Relaxed surfaces of Sr2TiO4 (I4/mmm)

Miller indices refer to the conventional cell with roughly a = 3.9 Å, c = 12.6 Å. A slab's termination, or an adsorbate's site, needn't be the most stable one. Unless it was free, the lattice is the bulk crystal's, which may come from another functional.

A (001) slab (8 O, 4 Sr and 2 Ti atoms), relaxed in r2SCAN+rVV10+U:
14
Lattice="3.8788 0 0 0 3.8788 0 0 0 25.6551" pbc="T T F"
O 0 0 7.713
Sr 1.939 1.939 7.881
Ti 0 0 9.66
O 1.939 0 9.671
O 0 1.939 9.671
Sr 1.939 1.939 11.527
O 0 0 11.673
O 1.939 1.939 13.983
Sr 0 0 14.128
O 1.939 0 15.984
O 0 1.939 15.984
Ti 1.939 1.939 15.995
Sr 0 0 17.774
O 1.939 1.939 17.942

A (110) slab (16 O, 8 Sr and 4 Ti atoms), relaxed in r2SCAN+rVV10+U:
28
Lattice="5.4855 0 0 -2.7427 6.2789 0 0 0 26.3709" pbc="T T F"
O 1.673 0 8
Ti 0.245 0 9.064
O -0.149 1.905 9.077
Sr 2.78 1.903 9.112
Sr 0.037 4.376 9.112
O 2.593 4.374 9.077
O 3.92 0 10.291
O 1.207 0 10.617
Ti 2.806 0 11.78
Sr -0.006 1.824 11.841
O 2.704 1.999 11.792
O -0.039 4.279 11.792
Sr 2.736 4.455 11.841
O 4.174 0 13.081
O 1.431 0 13.29
Sr 2.736 1.824 14.529
Sr -0.006 4.455 14.529
Ti 0.063 0 14.591
O -0.039 1.999 14.579
O 2.704 4.279 14.579
O 3.95 0 15.754
O 1.177 0 16.08
Ti 2.987 0 17.307
Sr 0.037 1.903 17.259
O 2.593 1.905 17.294
O -0.149 4.374 17.294
Sr 2.78 4.376 17.259
O 4.415 0 18.371

A (001) slab (12 O, 6 Sr and 3 Ti atoms), relaxed in r2SCAN+rVV10+U with the first 7 atoms held:
21
Lattice="3.8788 0 0 0 3.8788 0 0 0 31.9341" pbc="T T F"
O 1.939 1.939 13.979
Sr 0 0 14.138
O 1.939 0 15.967
O 0 1.939 15.967
Ti 1.939 1.939 15.967
Sr 0 0 17.796
O 1.939 1.939 17.955
O 0 0 7.715
Sr 1.939 1.939 7.881
Ti 0 0 9.662
O 1.939 0 9.672
O 0 1.939 9.672
Sr 1.939 1.939 11.526
O 0 0 11.674
O 0 0 20.26
Sr 1.939 1.939 20.408
Ti 0 0 22.272
O 1.939 0 22.263
O 0 1.939 22.263
Sr 1.939 1.939 24.053
O 0 0 24.22
